Relaxed structures from a DFT study of C2H2 adsorbed on amorphous SiO2 with 4.1 OH per nm²

They can include metastable forms and reference structures, such as a clean host or a free molecule. Learned potentials proposed many of the starting structures, and made any amorphous part.

A slab (C2H14O60Si29), relaxed in r2SCAN+rVV10 with the first 34 atoms held:
105
Lattice="12.0481 0 0 -0.1842 12.0409 0 0 0 32" pbc="T T F"
H 6.495 8.504 5
H 1.397 2.37 5.221
H 5.891 4.253 5.189
H 11.44 11.547 5.236
O 0.269 11.591 5.618
O 0.771 2.226 5.933
O 8.161 3.645 6.092
H 10.633 4.226 6.212
Si 6.606 3.958 6.436
Si 6.571 8.685 6.449
Si 0.771 0.764 6.654
O 7.192 10.182 6.744
H 2.94 4.14 6.884
Si 9.444 3.98 7.027
O 5.941 2.668 7.147
O 7.549 7.546 7.092
O 5.076 8.57 7.086
O 2.237 0.405 7.21
O 6.488 5.182 7.481
O 9.145 0.083 7.704
O 11.695 0.874 7.784
O 9.067 5.368 7.81
O 3.884 10.753 7.875
O 9.703 2.679 7.951
Si 7.654 6.183 7.968
Si 7.948 10.878 8
Si 3.326 0.06 8.346
Si 10.2 1.178 8.301
Si 4.285 9.267 8.312
O 8.806 9.659 8.647
O 2.967 8.441 8.835
O 6.863 11.426 9.101
O 5.329 9.28 9.562
O 2.308 11.819 9.685
Si 3.01 4.29 8.331
O 2.986 5.885 8.474
O 4.47 1.166 8.661
Si 5.366 2.517 8.67
O 4.385 3.751 8.986
O 1.807 3.567 9.147
O 7.319 6.419 9.535
Si 2.843 7.023 9.579
O 6.53 2.624 9.81
O 10.355 1.095 9.902
Si 9.197 9.468 10.213
O 1.404 6.812 10.3
O 10.687 9.985 10.489
O 11.732 3.278 10.558
O 4.135 7.027 10.575
Si 1.301 3.307 10.667
O 8.999 7.956 10.714
Si 7.109 11.489 10.704
O 9.046 3.177 10.785
Si 10.457 2.361 10.917
Si 4.96 8.4 10.91
O 7.97 0.86 11.029
Si 7.611 2.432 11.011
Si 7.653 7.079 10.966
Si 2.012 0.28 11.142
O 8.183 10.361 11.103
O 1.946 1.912 11.225
O 0.336 11.777 11.371
O 6.407 7.997 11.491
O 1.704 4.579 11.62
O 5.868 11.323 11.728
Si 1.181 6.119 11.756
O 3.965 9.255 11.848
Si 11.437 10.558 11.798
O 7.937 6.043 12.166
O 0.249 9.302 12.341
O 2.765 11.622 12.27
O 10.738 1.814 12.406
O 11.72 6.14 12.366
O 7.132 2.747 12.524
O 1.975 7.158 12.741
O 10.371 11.195 12.87
Si 3.372 10.276 12.956
Si 1.179 8.45 13.367
H 8 10.364 13.438
Si 5.956 11.271 13.38
Si 10.3 0.672 13.452
Si 8.244 6.449 13.725
O 9.698 7.198 13.738
O 8.75 0.916 13.8
Si 7.391 1.841 13.876
Si 11.191 6.616 13.851
O 2.284 9.499 13.885
O 7.136 10.248 13.85
O 4.575 10.671 13.938
O 6.234 0.719 13.96
H 7.017 8.308 14.141
O 7.105 7.371 14.371
O 0.146 7.778 14.425
O 8.381 5.095 14.616
O 11.26 0.905 14.745
H 0.734 2.41 14.771
C 1.36 3.271 14.888
H 9.291 4.94 14.927
O 11.104 5.356 14.873
C 2.055 4.241 15.032
H 11.902 4.821 15.022
H 7.584 3.688 15.064
O 7.34 2.748 15.184
H 2.692 5.085 15.155
H 11.143 0.344 15.514

A slab (C2H14O60Si29), relaxed in r2SCAN+rVV10 with the first 34 atoms held:
105
Lattice="12.0481 0 0 -0.1842 12.0409 0 0 0 32" pbc="T T F"
H 6.495 8.504 5
H 1.397 2.37 5.221
H 5.891 4.253 5.189
H 11.44 11.547 5.236
O 0.269 11.591 5.618
O 0.771 2.226 5.933
O 8.161 3.645 6.092
H 10.633 4.226 6.212
Si 6.606 3.958 6.436
Si 6.571 8.685 6.449
Si 0.771 0.764 6.654
O 7.192 10.182 6.744
H 2.94 4.14 6.884
Si 9.444 3.98 7.027
O 5.941 2.668 7.147
O 7.549 7.546 7.092
O 5.076 8.57 7.086
O 2.237 0.405 7.21
O 6.488 5.182 7.481
O 9.145 0.083 7.704
O 11.695 0.874 7.784
O 9.067 5.368 7.81
O 3.884 10.753 7.875
O 9.703 2.679 7.951
Si 7.654 6.183 7.968
Si 7.948 10.878 8
Si 3.326 0.06 8.346
Si 10.2 1.178 8.301
Si 4.285 9.267 8.312
O 8.806 9.659 8.647
O 2.967 8.441 8.835
O 6.863 11.426 9.101
O 5.329 9.28 9.562
O 2.308 11.819 9.685
Si 3.009 4.289 8.331
O 2.984 5.884 8.475
O 4.471 1.166 8.661
Si 5.366 2.517 8.67
O 4.385 3.751 8.986
O 1.807 3.564 9.145
O 7.319 6.419 9.535
Si 2.843 7.024 9.579
O 6.53 2.624 9.81
O 10.354 1.095 9.902
Si 9.197 9.468 10.213
O 1.402 6.815 10.297
O 10.687 9.985 10.489
O 11.731 3.277 10.556
O 4.134 7.027 10.575
Si 1.3 3.307 10.665
O 8.998 7.956 10.714
Si 7.109 11.489 10.704
O 9.046 3.177 10.786
Si 10.456 2.361 10.917
Si 4.96 8.399 10.91
O 7.969 0.859 11.03
Si 7.61 2.432 11.011
Si 7.653 7.079 10.966
Si 2.011 0.28 11.142
O 8.183 10.36 11.104
O 1.945 1.912 11.224
O 0.335 11.778 11.37
O 6.406 7.996 11.491
O 1.703 4.581 11.615
O 5.867 11.322 11.727
Si 1.179 6.12 11.753
O 3.964 9.255 11.847
Si 11.436 10.558 11.799
O 7.936 6.042 12.166
O 0.248 9.303 12.342
O 2.764 11.621 12.27
O 10.737 1.814 12.406
O 11.718 6.142 12.361
O 7.131 2.747 12.524
O 1.973 7.157 12.739
O 10.37 11.197 12.87
Si 3.371 10.275 12.956
Si 1.177 8.449 13.367
H 7.999 10.363 13.437
Si 5.955 11.27 13.38
Si 10.299 0.673 13.453
Si 8.243 6.447 13.725
O 9.697 7.196 13.74
O 8.749 0.917 13.801
Si 11.19 6.614 13.849
O 7.135 10.248 13.85
Si 7.39 1.841 13.876
O 2.284 9.498 13.884
O 4.574 10.671 13.938
O 6.233 0.718 13.96
H 7.016 8.307 14.142
O 7.104 7.37 14.372
O 0.145 7.776 14.423
O 8.38 5.093 14.616
O 11.258 0.906 14.746
H 0.736 2.402 14.78
C 1.366 3.263 14.866
H 9.291 4.936 14.923
O 11.107 5.35 14.866
C 2.067 4.233 14.97
H 11.905 4.812 15.004
H 7.581 3.687 15.065
H 2.71 5.078 15.055
O 7.337 2.747 15.184
H 11.126 0.359 15.523

A slab (C2H14O60Si29), relaxed in r2SCAN+rVV10 with the first 34 atoms held:
105
Lattice="12.0481 0 0 -0.1842 12.0409 0 0 0 32" pbc="T T F"
H 6.495 8.504 5
H 1.397 2.37 5.221
H 5.891 4.253 5.189
H 11.44 11.547 5.236
O 0.269 11.591 5.618
O 0.771 2.226 5.933
O 8.161 3.645 6.092
H 10.633 4.226 6.212
Si 6.606 3.958 6.436
Si 6.571 8.685 6.449
Si 0.771 0.764 6.654
O 7.192 10.182 6.744
H 2.94 4.14 6.884
Si 9.444 3.98 7.027
O 5.941 2.668 7.147
O 7.549 7.546 7.092
O 5.076 8.57 7.086
O 2.237 0.405 7.21
O 6.488 5.182 7.481
O 9.145 0.083 7.704
O 11.695 0.874 7.784
O 9.067 5.368 7.81
O 3.884 10.753 7.875
O 9.703 2.679 7.951
Si 7.654 6.183 7.968
Si 7.948 10.878 8
Si 3.326 0.06 8.346
Si 10.2 1.178 8.301
Si 4.285 9.267 8.312
O 8.806 9.659 8.647
O 2.967 8.441 8.835
O 6.863 11.426 9.101
O 5.329 9.28 9.562
O 2.308 11.819 9.685
Si 3.025 4.297 8.328
O 3.022 5.893 8.456
O 4.469 1.166 8.661
Si 5.371 2.513 8.671
O 4.391 3.747 8.989
O 1.817 3.596 9.157
O 7.319 6.417 9.535
Si 2.857 7.019 9.571
O 6.531 2.618 9.814
O 10.356 1.094 9.902
Si 9.2 9.466 10.212
O 1.414 6.766 10.277
O 11.728 3.28 10.538
O 10.691 9.98 10.489
O 4.136 7.029 10.578
Si 1.293 3.308 10.661
O 9.003 7.952 10.709
Si 7.113 11.487 10.706
O 9.046 3.179 10.776
Si 10.454 2.362 10.914
Si 4.963 8.403 10.912
O 7.973 0.858 11.034
Si 7.614 2.429 11.014
Si 7.656 7.08 10.965
Si 2.008 0.274 11.143
O 8.183 10.355 11.098
O 1.939 1.914 11.232
O 0.334 11.774 11.372
O 6.409 7.998 11.488
O 1.686 4.557 11.663
Si 1.179 6.118 11.749
O 5.872 11.322 11.73
O 3.967 9.26 11.846
Si 11.426 10.56 11.805
O 7.938 6.048 12.169
O 2.767 11.626 12.271
O 10.744 1.83 12.404
O 11.716 6.136 12.351
O 0.237 9.305 12.355
O 7.144 2.752 12.527
O 1.969 7.167 12.717
O 10.348 11.205 12.852
Si 3.376 10.278 12.958
Si 1.178 8.452 13.369
Si 5.966 11.275 13.383
Si 10.334 0.677 13.467
H 8.038 10.433 13.561
Si 8.237 6.466 13.727
O 9.703 7.193 13.743
O 8.783 0.945 13.817
H 1.85 3.18 13.774
Si 11.193 6.609 13.84
Si 7.414 1.848 13.882
O 2.289 9.496 13.881
O 7.14 10.253 13.862
O 4.581 10.68 13.935
O 6.257 0.724 13.956
H 7.038 8.347 14.137
O 7.109 7.406 14.36
O 0.155 7.756 14.422
O 8.354 5.117 14.63
O 11.299 0.748 14.755
C 1.499 3.178 14.782
O 11.103 5.328 14.841
H 11.783 1.558 14.947
H 9.263 4.945 14.929
H 11.863 4.743 14.97
H 7.556 3.704 15.066
O 7.336 2.759 15.187
C 1.129 3.179 15.926
H 0.821 3.173 16.945

A slab (C2H14O60Si29), relaxed in r2SCAN+rVV10 with the first 34 atoms held:
105
Lattice="12.0481 0 0 -0.1842 12.0409 0 0 0 32" pbc="T T F"
H 6.495 8.504 5
H 1.397 2.37 5.221
H 5.891 4.253 5.189
H 11.44 11.547 5.236
O 0.269 11.591 5.618
O 0.771 2.226 5.933
O 8.161 3.645 6.092
H 10.633 4.226 6.212
Si 6.606 3.958 6.436
Si 6.571 8.685 6.449
Si 0.771 0.764 6.654
O 7.192 10.182 6.744
H 2.94 4.14 6.884
Si 9.444 3.98 7.027
O 5.941 2.668 7.147
O 7.549 7.546 7.092
O 5.076 8.57 7.086
O 2.237 0.405 7.21
O 6.488 5.182 7.481
O 9.145 0.083 7.704
O 11.695 0.874 7.784
O 9.067 5.368 7.81
O 3.884 10.753 7.875
O 9.703 2.679 7.951
Si 7.654 6.183 7.968
Si 7.948 10.878 8
Si 3.326 0.06 8.346
Si 10.2 1.178 8.301
Si 4.285 9.267 8.312
O 8.806 9.659 8.647
O 2.967 8.441 8.835
O 6.863 11.426 9.101
O 5.329 9.28 9.562
O 2.308 11.819 9.685
Si 2.975 4.282 8.342
O 2.983 5.878 8.487
Si 5.347 2.519 8.649
O 4.471 1.159 8.658
O 4.348 3.729 8.992
O 1.764 3.568 9.169
O 7.348 6.43 9.54
Si 2.873 7.022 9.594
O 6.56 2.644 9.715
O 10.305 1.068 9.902
Si 9.259 9.495 10.198
O 1.469 6.773 10.364
O 10.803 9.888 10.409
O 4.178 7.039 10.57
O 11.716 3.176 10.659
Si 1.284 3.256 10.693
O 9.018 8 10.726
Si 7.159 11.535 10.699
O 9.031 3.191 10.804
Si 4.998 8.41 10.916
Si 10.393 2.295 10.963
Si 7.556 2.513 10.98
Si 7.687 7.105 10.963
O 7.891 0.939 11.119
O 8.326 10.486 11.076
Si 2.03 0.245 11.158
O 1.956 1.872 11.239
O 0.363 11.714 11.42
O 6.451 8.032 11.485
O 1.711 4.501 11.667
Si 11.645 10.333 11.706
O 5.924 11.284 11.712
Si 1.252 6.058 11.809
O 4.035 9.253 11.891
O 0.644 9.158 12.069
O 7.977 6.086 12.175
O 2.816 11.615 12.275
O 10.534 1.66 12.43
O 6.89 2.991 12.365
O 11.781 6.122 12.39
O 2.101 7.018 12.829
O 10.559 10.604 12.9
Si 3.467 10.301 12.983
Si 1.362 8.392 13.322
H 8.115 10.51 13.437
Si 6.05 11.381 13.355
Si 8.291 6.526 13.72
O 9.767 7.217 13.743
O 6.383 0.855 13.839
Si 7.066 2.32 13.85
Si 11.271 6.649 13.865
O 2.404 9.477 13.91
O 7.259 10.415 13.872
O 4.67 10.784 13.938
Si 10.165 1.646 13.999
H 7.157 8.461 14.128
O 8.642 2.124 14.189
C 10.699 10.892 14.223
O 7.197 7.519 14.347
O 0.182 7.903 14.325
O 8.287 5.151 14.597
C 10.59 0.035 14.771
O 11.072 2.796 14.777
H 11.258 4.542 14.77
H 11.008 10.034 14.816
O 6.315 3.192 14.967
O 11.338 5.491 14.982
H 11.917 2.487 15.114
H 6.72 4.061 15.096
H 9.018 5.049 15.215
H 10.678 0.037 15.855
